Relaxed structures from a DFT study of S on Mo's site at the 1/2⟨111⟩ 71° mixed dislocation in Mo (Im-3m)

They can include metastable forms and reference structures, such as a clean host or a free molecule. Learned potentials proposed many of the starting structures, and made any amorphous part.

The defect in the dipole's cell (Mo608S), relaxed in PBEsol with the first 417 atoms held:
609
Lattice="37.2058 0 -0.4518 1.2365 31.0146 0.4354 0 0 8.1315" pbc="T T T"
Mo 25.064 1.937 -0.149
Mo 32.927 1.933 -0.083
Mo 28.993 4.07 -0.117
Mo 36.82 4.25 -0.085
Mo 21.181 4.267 -0.144
Mo 25.13 6.333 -0.12
Mo 32.86 6.316 -0.112
Mo 17.371 6.608 -0.111
Mo 28.992 8.49 -0.117
Mo 36.648 8.634 -0.127
Mo 21.357 8.67 -0.1
Mo 32.789 10.741 -0.128
Mo 25.204 10.775 -0.101
Mo 21.506 13.174 -0.055
Mo 13.905 9.036 0.001
Mo 17.725 11.089 -0.047
Mo 14.124 13.567 0.037
Mo 17.855 15.637 0.018
Mo 10.41 11.468 0.111
Mo 10.399 15.875 0.106
Mo 6.924 9.01 0.228
Mo 6.688 13.537 0.182
Mo 22.271 30.952 0.219
Mo 3.434 6.584 0.337
Mo 3.089 11.046 0.273
Mo 3.693 2.279 0.429
Mo 7.634 4.643 0.438
Mo 38.205 30.953 0.424
Mo 7.77 0.3 0.521
Mo 15.705 0.194 0.643
Mo 11.747 2.535 0.604
Mo 19.779 2.158 0.719
Mo 15.888 4.507 0.737
Mo 11.963 6.821 0.708
Mo 27.685 1.873 0.775
Mo 35.569 2.031 0.842
Mo 31.592 4.093 0.797
Mo 23.794 4.17 0.767
Mo 27.705 6.286 0.785
Mo 35.445 6.386 0.794
Mo 19.969 6.503 0.786
Mo 31.546 8.502 0.784
Mo 23.896 8.584 0.795
Mo 16.336 8.886 0.841
Mo 27.727 10.72 0.792
Mo 35.31 10.815 0.764
Mo 20.198 10.967 0.831
Mo 23.987 13.062 0.827
Mo 16.582 13.432 0.902
Mo 20.321 15.509 0.894
Mo 5.072 28.987 0.946
Mo 9.275 9.206 1.041
Mo 12.848 11.391 0.952
Mo 9.16 13.642 1.036
Mo 12.898 15.846 0.98
Mo 16.654 17.957 0.961
Mo 9.136 18.08 1.014
Mo 20.443 20.052 0.958
Mo 5.331 20.204 1.024
Mo 12.914 20.298 0.997
Mo 16.745 22.435 0.993
Mo 9.094 22.517 1.004
Mo 20.672 24.516 1.003
Mo 5.196 24.632 0.994
Mo 12.935 24.733 1.003
Mo 16.847 26.849 1.021
Mo 9.049 26.926 0.991
Mo 12.955 29.146 1.013
Mo 5.542 11.198 1.137
Mo 5.418 15.718 1.07
Mo 20.862 28.861 1.069
Mo 24.936 30.825 1.146
Mo 6.079 6.699 1.244
Mo 1.978 8.735 1.219
Mo 1.771 13.242 1.159
Mo 2.253 4.361 1.279
Mo 2.436 0.066 1.365
Mo 6.379 2.417 1.367
Mo 10.411 0.344 1.469
Mo 10.405 4.759 1.465
Mo 18.37 0.067 1.57
Mo 22.428 2.039 1.639
Mo 14.434 2.425 1.569
Mo 30.302 1.872 1.702
Mo 26.396 4.1 1.68
Mo 34.199 4.157 1.712
Mo 18.549 4.379 1.656
Mo 30.28 6.28 1.691
Mo 22.553 6.41 1.687
Mo 14.726 6.717 1.691
Mo 26.442 8.519 1.693
Mo 34.1 8.553 1.686
Mo 18.83 8.77 1.719
Mo 30.258 10.707 1.687
Mo 22.694 10.862 1.719
Mo 15.277 11.234 1.798
Mo 19.039 13.299 1.776
Mo 19.135 17.845 1.843
Mo 11.562 9.219 1.891
Mo 11.65 13.653 1.893
Mo 7.902 15.827 1.942
Mo 15.384 15.757 1.855
Mo 11.649 18.09 1.903
Mo 15.437 20.244 1.889
Mo 7.852 20.278 1.916
Mo 19.283 22.349 1.888
Mo 11.648 22.529 1.905
Mo 7.78 24.703 1.9
Mo 15.511 24.686 1.909
Mo 19.46 26.752 1.932
Mo 11.648 26.949 1.905
Mo 7.714 29.086 1.871
Mo 15.577 29.082 1.937
Mo 7.973 11.368 1.982
Mo 4.231 13.387 2.03
Mo 0.83 6.478 2.149
Mo 4.482 8.855 2.097
Mo 0.609 10.919 2.105
Mo 1.02 2.149 2.216
Mo 4.919 4.491 2.198
Mo 8.834 6.815 2.218
Mo 5.109 0.192 2.293
Mo 9.07 2.532 2.331
Mo 13.05 0.301 2.416
Mo 17.114 2.289 2.507
Mo 13.177 4.653 2.495
Mo 25.064 1.937 2.562
Mo 32.927 1.933 2.628
Mo 28.993 4.07 2.593
Mo 36.82 4.25 2.625
Mo 21.181 4.267 2.567
Mo 25.13 6.333 2.59
Mo 32.86 6.316 2.599
Mo 17.371 6.608 2.6
Mo 28.992 8.49 2.594
Mo 36.648 8.634 2.584
Mo 21.357 8.67 2.61
Mo 32.789 10.741 2.583
Mo 25.204 10.775 2.61
Mo 13.905 9.036 2.712
Mo 17.725 11.089 2.663
Mo 21.506 13.174 2.656
Mo 14.124 13.567 2.748
Mo 17.855 15.637 2.729
Mo 2.414 28.87 2.735
Mo 10.41 11.467 2.822
Mo 10.399 15.875 2.816
Mo 6.629 18.014 2.839
Mo 14.158 18.044 2.789
Mo 17.947 20.157 2.78
Mo 10.383 20.311 2.812
Mo 6.541 22.465 2.813
Mo 14.199 22.5 2.805
Mo 18.088 24.609 2.811
Mo 10.36 24.739 2.807
Mo 6.441 26.862 2.786
Mo 14.244 26.919 2.819
Mo 10.339 29.147 2.796
Mo 6.924 9.01 2.939
Mo 6.688 13.537 2.893
Mo 18.212 28.98 2.86
Mo 22.271 30.952 2.93
Mo 3.434 6.584 3.047
Mo 3.089 11.046 2.983
Mo 3.693 2.279 3.139
Mo 7.634 4.643 3.148
Mo 38.205 30.953 3.135
Mo 7.77 0.3 3.232
Mo 11.747 2.535 3.315
Mo 15.705 0.194 3.353
Mo 19.779 2.158 3.43
Mo 15.888 4.507 3.448
Mo 11.963 6.821 3.419
Mo 27.685 1.873 3.485
Mo 31.592 4.093 3.508
Mo 23.794 4.17 3.477
Mo 27.705 6.286 3.495
Mo 35.445 6.386 3.505
Mo 19.969 6.503 3.497
Mo 31.546 8.502 3.495
Mo 23.896 8.584 3.505
Mo 27.727 10.72 3.502
Mo 35.31 10.815 3.475
Mo 20.198 10.967 3.542
Mo 23.987 13.062 3.537
Mo 35.569 2.031 3.553
Mo 16.336 8.886 3.552
Mo 16.582 13.432 3.612
Mo 20.321 15.509 3.605
Mo 12.848 11.391 3.662
Mo 9.16 13.642 3.746
Mo 12.898 15.846 3.691
Mo 16.654 17.957 3.672
Mo 9.136 18.08 3.725
Mo 20.443 20.052 3.668
Mo 5.331 20.204 3.735
Mo 12.914 20.298 3.707
Mo 16.745 22.435 3.704
Mo 9.094 22.517 3.714
Mo 20.672 24.516 3.713
Mo 5.196 24.632 3.704
Mo 12.935 24.733 3.714
Mo 16.847 26.849 3.732
Mo 9.049 26.926 3.701
Mo 5.072 28.987 3.657
Mo 12.955 29.146 3.724
Mo 9.274 9.205 3.752
Mo 5.542 11.198 3.848
Mo 5.418 15.718 3.78
Mo 20.862 28.861 3.78
Mo 1.978 8.735 3.929
Mo 1.771 13.242 3.869
Mo 24.936 30.825 3.857
Mo 2.253 4.361 3.99
Mo 6.079 6.699 3.954
Mo 2.436 0.066 4.075
Mo 6.379 2.417 4.078
Mo 10.411 0.344 4.179
Mo 10.405 4.759 4.176
Mo 18.37 0.067 4.28
Mo 22.428 2.039 4.349
Mo 14.434 2.425 4.279
Mo 30.302 1.872 4.413
Mo 26.396 4.1 4.39
Mo 34.199 4.157 4.423
Mo 18.549 4.379 4.367
Mo 30.28 6.28 4.402
Mo 22.553 6.41 4.398
Mo 14.726 6.717 4.402
Mo 26.442 8.519 4.404
Mo 34.1 8.553 4.396
Mo 18.83 8.77 4.429
Mo 30.258 10.707 4.397
Mo 22.694 10.862 4.429
Mo 15.277 11.234 4.509
Mo 19.039 13.299 4.487
Mo 11.562 9.219 4.602
Mo 11.65 13.653 4.603
Mo 15.384 15.757 4.565
Mo 19.135 17.845 4.553
Mo 11.649 18.09 4.613
Mo 15.437 20.244 4.6
Mo 7.852 20.278 4.627
Mo 19.283 22.349 4.599
Mo 11.648 22.529 4.616
Mo 7.78 24.703 4.61
Mo 15.511 24.686 4.619
Mo 19.46 26.752 4.642
Mo 11.648 26.949 4.616
Mo 7.714 29.086 4.581
Mo 15.577 29.082 4.647
Mo 7.973 11.368 4.693
Mo 4.231 13.387 4.741
Mo 7.902 15.827 4.653
Mo 4.482 8.855 4.808
Mo 0.609 10.919 4.816
Mo 1.02 2.149 4.926
Mo 4.919 4.491 4.909
Mo 0.83 6.478 4.86
Mo 8.834 6.815 4.928
Mo 5.109 0.192 5.004
Mo 9.07 2.532 5.041
Mo 13.05 0.301 5.126
Mo 17.114 2.289 5.218
Mo 13.177 4.653 5.205
Mo 25.064 1.937 5.272
Mo 32.927 1.933 5.338
Mo 28.993 4.07 5.304
Mo 36.82 4.25 5.336
Mo 21.181 4.267 5.277
Mo 25.13 6.333 5.301
Mo 32.86 6.316 5.309
Mo 17.371 6.608 5.31
Mo 28.992 8.49 5.304
Mo 36.648 8.634 5.294
Mo 21.357 8.67 5.321
Mo 32.788 10.741 5.293
Mo 25.204 10.775 5.32
Mo 13.905 9.036 5.422
Mo 17.725 11.089 5.374
Mo 21.506 13.174 5.366
Mo 17.855 15.637 5.439
Mo 2.414 28.87 5.445
Mo 10.41 11.467 5.532
Mo 14.124 13.567 5.459
Mo 10.399 15.875 5.527
Mo 14.158 18.044 5.5
Mo 17.947 20.157 5.49
Mo 10.383 20.311 5.522
Mo 6.541 22.465 5.524
Mo 14.199 22.5 5.516
Mo 18.088 24.609 5.522
Mo 10.36 24.739 5.518
Mo 6.441 26.862 5.497
Mo 14.244 26.919 5.529
Mo 10.339 29.147 5.507
Mo 6.924 9.01 5.649
Mo 6.688 13.537 5.603
Mo 6.629 18.014 5.55
Mo 18.212 28.98 5.57
Mo 22.271 30.952 5.64
Mo 3.089 11.046 5.694
Mo 3.693 2.279 5.85
Mo 3.434 6.584 5.758
Mo 38.205 30.953 5.845
Mo 7.77 0.3 5.942
Mo 7.634 4.642 5.859
Mo 11.747 2.535 6.025
Mo 15.705 0.194 6.064
Mo 19.779 2.158 6.14
Mo 11.963 6.821 6.129
Mo 27.685 1.873 6.196
Mo 31.592 4.093 6.218
Mo 23.794 4.17 6.188
Mo 15.888 4.507 6.158
Mo 27.705 6.286 6.206
Mo 35.445 6.386 6.215
Mo 19.969 6.503 6.207
Mo 31.546 8.502 6.205
Mo 23.896 8.584 6.216
Mo 27.727 10.72 6.213
Mo 35.31 10.815 6.185
Mo 23.987 13.062 6.248
Mo 35.569 2.031 6.263
Mo 16.336 8.886 6.262
Mo 20.198 10.967 6.252
Mo 16.582 13.432 6.323
Mo 20.321 15.509 6.315
Mo 12.848 11.39 6.373
Mo 12.898 15.846 6.401
Mo 16.654 17.957 6.382
Mo 9.136 18.08 6.435
Mo 20.443 20.052 6.379
Mo 5.331 20.204 6.445
Mo 12.914 20.298 6.418
Mo 16.745 22.435 6.415
Mo 9.094 22.517 6.425
Mo 20.672 24.516 6.424
Mo 5.196 24.632 6.415
Mo 12.935 24.733 6.424
Mo 16.847 26.849 6.442
Mo 9.049 26.926 6.412
Mo 5.072 28.987 6.367
Mo 12.955 29.146 6.434
Mo 9.274 9.206 6.463
Mo 9.16 13.642 6.457
Mo 5.418 15.718 6.491
Mo 20.862 28.861 6.49
Mo 1.978 8.735 6.64
Mo 5.542 11.198 6.558
Mo 1.771 13.242 6.58
Mo 24.936 30.826 6.567
Mo 2.253 4.361 6.7
Mo 6.079 6.699 6.665
Mo 2.436 0.066 6.786
Mo 6.379 2.417 6.789
Mo 10.411 0.344 6.89
Mo 10.405 4.758 6.887
Mo 18.37 0.067 6.991
Mo 14.434 2.425 6.99
Mo 30.302 1.872 7.124
Mo 22.428 2.039 7.06
Mo 26.396 4.1 7.101
Mo 34.199 4.157 7.134
Mo 18.549 4.379 7.078
Mo 30.28 6.28 7.113
Mo 22.553 6.41 7.109
Mo 14.726 6.717 7.113
Mo 26.442 8.519 7.115
Mo 34.1 8.553 7.107
Mo 18.83 8.77 7.14
Mo 30.258 10.707 7.108
Mo 22.694 10.862 7.14
Mo 15.277 11.234 7.22
Mo 19.039 13.299 7.198
Mo 11.562 9.219 7.313
Mo 11.65 13.653 7.314
Mo 15.384 15.757 7.276
Mo 19.135 17.845 7.264
Mo 11.649 18.09 7.324
Mo 15.437 20.244 7.311
Mo 7.852 20.278 7.338
Mo 19.283 22.349 7.31
Mo 11.648 22.529 7.327
Mo 7.78 24.703 7.321
Mo 15.511 24.686 7.33
Mo 11.648 26.949 7.327
Mo 7.714 29.086 7.292
Mo 7.973 11.368 7.404
Mo 7.902 15.827 7.364
Mo 19.46 26.752 7.353
Mo 15.577 29.082 7.358
Mo 4.482 8.855 7.519
Mo 0.609 10.919 7.527
Mo 4.231 13.387 7.452
Mo 1.02 2.149 7.637
Mo 4.919 4.491 7.62
Mo 0.83 6.478 7.571
Mo 8.834 6.815 7.639
Mo 5.109 0.192 7.715
Mo 13.05 0.301 7.837
Mo 9.07 2.532 7.752
Mo 17.114 2.289 7.929
Mo 13.177 4.653 7.916
Mo 14.158 18.044 8.211
Mo 17.947 20.157 8.201
Mo 10.383 20.311 8.233
Mo 6.541 22.465 8.235
Mo 14.199 22.5 8.227
Mo 18.088 24.609 8.233
Mo 10.36 24.739 8.229
Mo 6.441 26.862 8.208
Mo 14.244 26.919 8.24
Mo 2.414 28.87 8.156
Mo 10.339 29.147 8.218
Mo 6.629 18.014 8.261
Mo 18.212 28.98 8.281
Mo 36.505 13.107 -0.168
Mo 32.739 15.187 -0.152
Mo 28.989 12.931 -0.113
Mo 25.26 15.272 -0.064
Mo 28.996 17.37 -0.099
Mo 21.609 17.725 0.013
Mo 25.392 19.808 -0.004
Mo 21.819 22.248 0.071
Mo 25.907 24.305 0.092
Mo 22.09 26.64 0.132
Mo 2.95 15.582 0.2
Mo 26.201 28.6 0.217
Mo 30.202 26.257 0.32
Mo 30.231 30.674 0.318
Mo 34.25 28.586 0.415
Mo 34.527 24.304 0.531
Mo 35.222 15.3 0.715
Mo 35.088 19.821 0.656
Mo 31.504 12.936 0.774
Mo 27.745 15.184 0.814
Mo 31.484 17.366 0.756
Mo 27.826 19.652 0.84
Mo 24.071 17.6 0.889
Mo 24.332 22.14 0.951
S 31.313 22.108 1.002
Mo 1.446 22.284 1.023
Mo 1.171 26.653 0.96
Mo 1.664 17.778 1.083
Mo 28.583 24.202 1.061
Mo 24.746 26.516 1.05
Mo 28.887 28.486 1.179
Mo 32.977 26.354 1.331
Mo 32.869 30.715 1.264
Mo 36.941 28.733 1.357
Mo 37.545 19.973 1.515
Mo 33.589 21.991 1.522
Mo 37.189 24.429 1.452
Mo 37.693 15.436 1.589
Mo 33.96 17.461 1.612
Mo 26.481 12.977 1.71
Mo 34.013 13.002 1.66
Mo 30.24 15.143 1.684
Mo 30.261 19.555 1.682
Mo 22.79 15.387 1.772
Mo 26.53 17.469 1.756
Mo 22.929 19.936 1.838
Mo 26.794 21.998 1.785
Mo 3.989 22.385 1.916
Mo 23.27 24.409 1.899
Mo 3.817 26.767 1.874
Mo 4.137 17.91 1.959
Mo 27.444 26.38 2.003
Mo 23.524 28.733 1.992
Mo 27.591 30.72 2.082
Mo 31.564 28.482 2.162
Mo 35.528 30.82 2.204
Mo 31.758 24.215 2.288
Mo 35.698 26.512 2.295
Mo 36.141 22.157 2.398
Mo 36.504 13.11 2.541
Mo 36.413 17.628 2.47
Mo 32.679 19.593 2.527
Mo 28.989 12.93 2.597
Mo 32.74 15.184 2.558
Mo 25.259 15.271 2.646
Mo 29.008 17.386 2.605
Mo 29.133 21.811 2.617
Mo 21.609 17.725 2.724
Mo 25.388 19.804 2.705
Mo 2.823 20.103 2.846
Mo 21.82 22.249 2.782
Mo 25.903 24.304 2.808
Mo 2.597 24.539 2.802
Mo 22.091 26.639 2.843
Mo 2.951 15.581 2.911
Mo 26.204 28.599 2.929
Mo 30.211 26.261 3.025
Mo 30.229 30.675 3.028
Mo 34.25 28.591 3.126
Mo 34.53 24.287 3.23
Mo 35.224 15.295 3.431
Mo 35.102 19.817 3.356
Mo 31.504 12.938 3.486
Mo 27.74 15.176 3.523
Mo 31.483 17.353 3.472
Mo 31.412 21.779 3.483
Mo 24.071 17.598 3.601
Mo 27.817 19.652 3.554
Mo 24.329 22.138 3.662
Mo 1.449 22.284 3.732
Mo 1.172 26.653 3.671
Mo 1.664 17.778 3.794
Mo 28.648 24.2 3.778
Mo 24.746 26.517 3.76
Mo 28.889 28.488 3.895
Mo 32.869 30.715 3.975
Mo 32.983 26.361 4.052
Mo 36.941 28.732 4.067
Mo 37.548 19.973 4.227
Mo 37.192 24.429 4.163
Mo 37.695 15.437 4.299
Mo 33.954 17.473 4.32
Mo 33.744 21.976 4.272
Mo 26.483 12.98 4.421
Mo 34.011 13 4.37
Mo 30.237 15.146 4.392
Mo 30.247 19.539 4.395
Mo 22.789 15.387 4.482
Mo 26.533 17.467 4.466
Mo 22.929 19.938 4.55
Mo 26.787 22.001 4.506
Mo 3.988 22.385 4.626
Mo 23.27 24.41 4.612
Mo 3.817 26.767 4.584
Mo 4.137 17.91 4.669
Mo 27.455 26.371 4.71
Mo 23.524 28.733 4.702
Mo 27.59 30.72 4.793
Mo 31.564 28.48 4.874
Mo 35.529 30.822 4.914
Mo 31.772 24.187 4.974
Mo 35.696 26.511 5.003
Mo 36.15 22.157 5.118
Mo 36.406 17.627 5.183
Mo 32.681 19.626 5.232
Mo 28.99 12.929 5.308
Mo 36.503 13.11 5.253
Mo 32.745 15.189 5.274
Mo 28.997 17.374 5.325
Mo 29.132 21.803 5.329
Mo 25.258 15.27 5.358
Mo 21.609 17.725 5.434
Mo 25.389 19.805 5.418
Mo 21.821 22.248 5.493
Mo 25.905 24.305 5.515
Mo 2.596 24.54 5.513
Mo 2.951 15.581 5.622
Mo 2.824 20.103 5.557
Mo 22.09 26.64 5.553
Mo 26.203 28.598 5.638
Mo 30.219 26.253 5.747
Mo 30.231 30.674 5.739
Mo 34.253 28.592 5.838
Mo 34.531 24.31 5.952
Mo 35.227 15.292 6.14
Mo 35.107 19.803 6.074
Mo 31.503 12.938 6.195
Mo 27.744 15.18 6.232
Mo 31.482 17.361 6.176
Mo 31.409 21.794 6.191
Mo 24.07 17.6 6.311
Mo 27.822 19.658 6.276
Mo 24.336 22.14 6.375
Mo 1.446 22.284 6.446
Mo 1.172 26.653 6.382
Mo 1.665 17.776 6.504
Mo 28.648 24.178 6.483
Mo 24.746 26.516 6.471
Mo 28.888 28.487 6.6
Mo 32.87 30.713 6.686
Mo 32.976 26.352 6.762
Mo 36.939 28.732 6.777
Mo 37.549 19.971 6.94
Mo 37.19 24.43 6.873
Mo 37.692 15.437 7.011
Mo 33.945 17.492 7.041
Mo 33.721 21.979 6.96
Mo 26.482 12.979 7.132
Mo 34.013 13.001 7.082
Mo 30.24 15.142 7.106
Mo 30.262 19.535 7.1
Mo 22.789 15.387 7.193
Mo 26.525 17.467 7.177
Mo 26.801 22.005 7.226
Mo 22.93 19.938 7.26
Mo 3.99 22.386 7.338
Mo 23.268 24.41 7.322
Mo 3.816 26.767 7.295
Mo 4.137 17.909 7.38
Mo 27.452 26.375 7.413
Mo 23.524 28.732 7.412
Mo 27.591 30.719 7.503
Mo 31.562 28.475 7.583
Mo 35.529 30.822 7.626
Mo 31.661 24.134 7.705
Mo 35.703 26.515 7.716
Mo 36.131 22.161 7.838
Mo 36.411 17.628 7.892
Mo 32.666 19.649 7.951
Mo 29.27 21.828 8.068
Mo 2.596 24.54 8.224
Mo 2.823 20.102 8.268
